Relaxed crystal structures

ZrO2 (P42/mnm), relaxed in PBEsol:
{"group": "P4_2/mnm", "cell": {"a": 4.851, "c": 3.24}, "sites": [["Zr", "2a", 0, 0, 0], ["O", "4f", 0.3057, 0.3057, 0]]}

Sr2ZrO3 (Immm), relaxed in r2SCAN:
{"group": "Immm", "cell": {"a": 3.715, "b": 4.174, "c": 13.041}, "sites": [["Sr", "4i", 0, 0, 0.3504], ["Zr", "2a", 0, 0, 0], ["O", "2d", 0, 0.5, 0], ["O", "4i", 0, 0, 0.1606]]}

SrZrO3 (P4mm), relaxed in r2SCAN:
{"group": "P4mm", "cell": {"a": 4.135, "c": 4.184}, "sites": [["Sr", "1b", 0.5, 0.5, 0.542], ["Zr", "1a", 0, 0, 0.001], ["O", "1a", 0, 0, 0.4836], ["O", "2c", 0.5, 0, 0.9608]]}
